Relaxed crystal structures

Pb2O(SeO4) (C2/m), relaxed in HSE06:
{"group": "C2/m", "cell": {"a": 14.128, "b": 5.805, "c": 7.279, "beta": 113.75}, "sites": [["Pb", "4i", 0.0184, 0, 0.2585], ["Pb", "4i", 0.3601, 0, 0.8979], ["Se", "4i", 0.3297, 0, 0.3425], ["O", "4g", 0, 0.2466, 0], ["O", "4i", 0.2065, 0, 0.3001], ["O", "4i", 0.4007, 0, 0.5848], ["O", "8j", 0.1457, 0.2722, 0.7643]]}

PbSeO3 (P21/m), relaxed in HSE06:
{"group": "P2_1/m", "cell": {"a": 4.601, "b": 5.609, "c": 6.881, "beta": 112.36}, "sites": [["Pb", "2e", 0.3141, 0.25, 0.6981], ["Se", "2e", 0.0605, 0.25, 0.1588], ["O", "2e", 0.3915, 0.25, 0.111], ["O", "4f", 0.1195, 0.0194, 0.3309]]}

Ti(SeO3)2 (Pa-3), relaxed in HSE06:
{"group": "Pa-3", "cell": {"a": 8.167}, "sites": [["Ti", "4a", 0, 0, 0], ["Se", "8c", 0.3185, 0.3185, 0.3185], ["O", "24d", 0.2272, 0.0547, 0.9544]]}

Ti2Te3Se3O16 (R-3), relaxed in HSE06:
{"group": "R-3", "cell": {"a": 15.801, "c": 9.922}, "sites": [["Ti", "3a", 0, 0, 0], ["Ti", "9e", 0.5, 0, 0], ["Te", "18f", 0.9502, 0.0974, 0.293], ["Se", "18f", 0.0214, 0.3963, 0.6989], ["O", "6c", 0, 0, 0.3367], ["O", "18f", 0.9516, 0.4018, 0.5698], ["O", "18f", 0.082, 0.1927, 0.3226], ["O", "18f", 0.9568, 0.0743, 0.1113], ["O", "18f", -0.0172, 0.4471, 0.8172], ["O", "18f", 0.9547, 0.2755, 0.7384]]}

TiO(SeO3) (P21/c), relaxed in HSE06:
{"group": "P2_1/c", "cell": {"a": 3.94, "b": 9.917, "c": 8.114, "beta": 97.63}, "sites": [["Ti", "4e", 0.1258, -0.0066, 0.2044], ["Se", "4e", 0.1936, 0.2134, 0.5312], ["O", "4e", 0.5487, -0.0172, 0.2035], ["O", "4e", -0.0025, 0.1291, 0.004], ["O", "4e", 0.1218, 0.1623, 0.3325], ["O", "4e", 0.1189, 0.8745, 0.3928]]}

BeTh2O4Se (Pbcm), relaxed in HSE06:
{"group": "Pbcm", "cell": {"a": 5.971, "b": 7.116, "c": 10.81}, "sites": [["Th", "4d", 0.1126, 0.0448, 0.25], ["Th", "4c", 0.6079, 0.25, 0], ["Se", "4d", 0.4044, 0.4106, 0.25], ["Be", "4c", 0.113, 0.25, 0], ["O", "8e", 0.28, 0.0773, 0.041], ["O", "8e", 0.94, 0.2676, 0.1214]]}

Th7O12Se2 (P-6), no spin, relaxed in HSE06:
{"group": "P-6", "cell": {"a": 9.721, "c": 3.85}, "sites": [["Th", "1a", 0, 0, 0], ["Th", "3j", 0.4125, 0.3141, 0], ["Th", "3k", 0.1019, 0.3877, 0.5], ["Se", "1c", "1/3", "2/3", 0], ["Se", "1f", "2/3", "1/3", 0.5], ["O", "3j", 0.4272, 0.0638, 0], ["O", "3j", 0.1581, 0.2733, 0], ["O", "3k", 0.3932, 0.4351, 0.5], ["O", "3k", 0.2091, 0.0867, 0.5]]}

Y2SiO4Se (Pbcm), relaxed in HSE06:
{"group": "Pbcm", "cell": {"a": 6.004, "b": 6.934, "c": 10.776}, "sites": [["Y", "4d", 0.1317, 0.029, 0.25], ["Y", "4c", 0.6088, 0.25, 0], ["Se", "4d", 0.4259, 0.3721, 0.25], ["Si", "4c", 0.114, 0.25, 0], ["O", "8e", 0.2767, 0.0692, 0.0315], ["O", "8e", 0.9476, 0.2604, 0.1201]]}

Ac2SiO4Se (Pbcm), relaxed in HSE06:
{"group": "Pbcm", "cell": {"a": 6.46, "b": 7.567, "c": 11.475}, "sites": [["Ac", "4d", 0.1205, 0.0411, 0.25], ["Ac", "4c", 0.6078, 0.25, 0], ["Se", "4d", 0.4181, 0.405, 0.25], ["Si", "4c", 0.1127, 0.25, 0], ["O", "8e", 0.2626, 0.0836, 0.0327], ["O", "8e", 0.9577, 0.272, 0.1126]]}
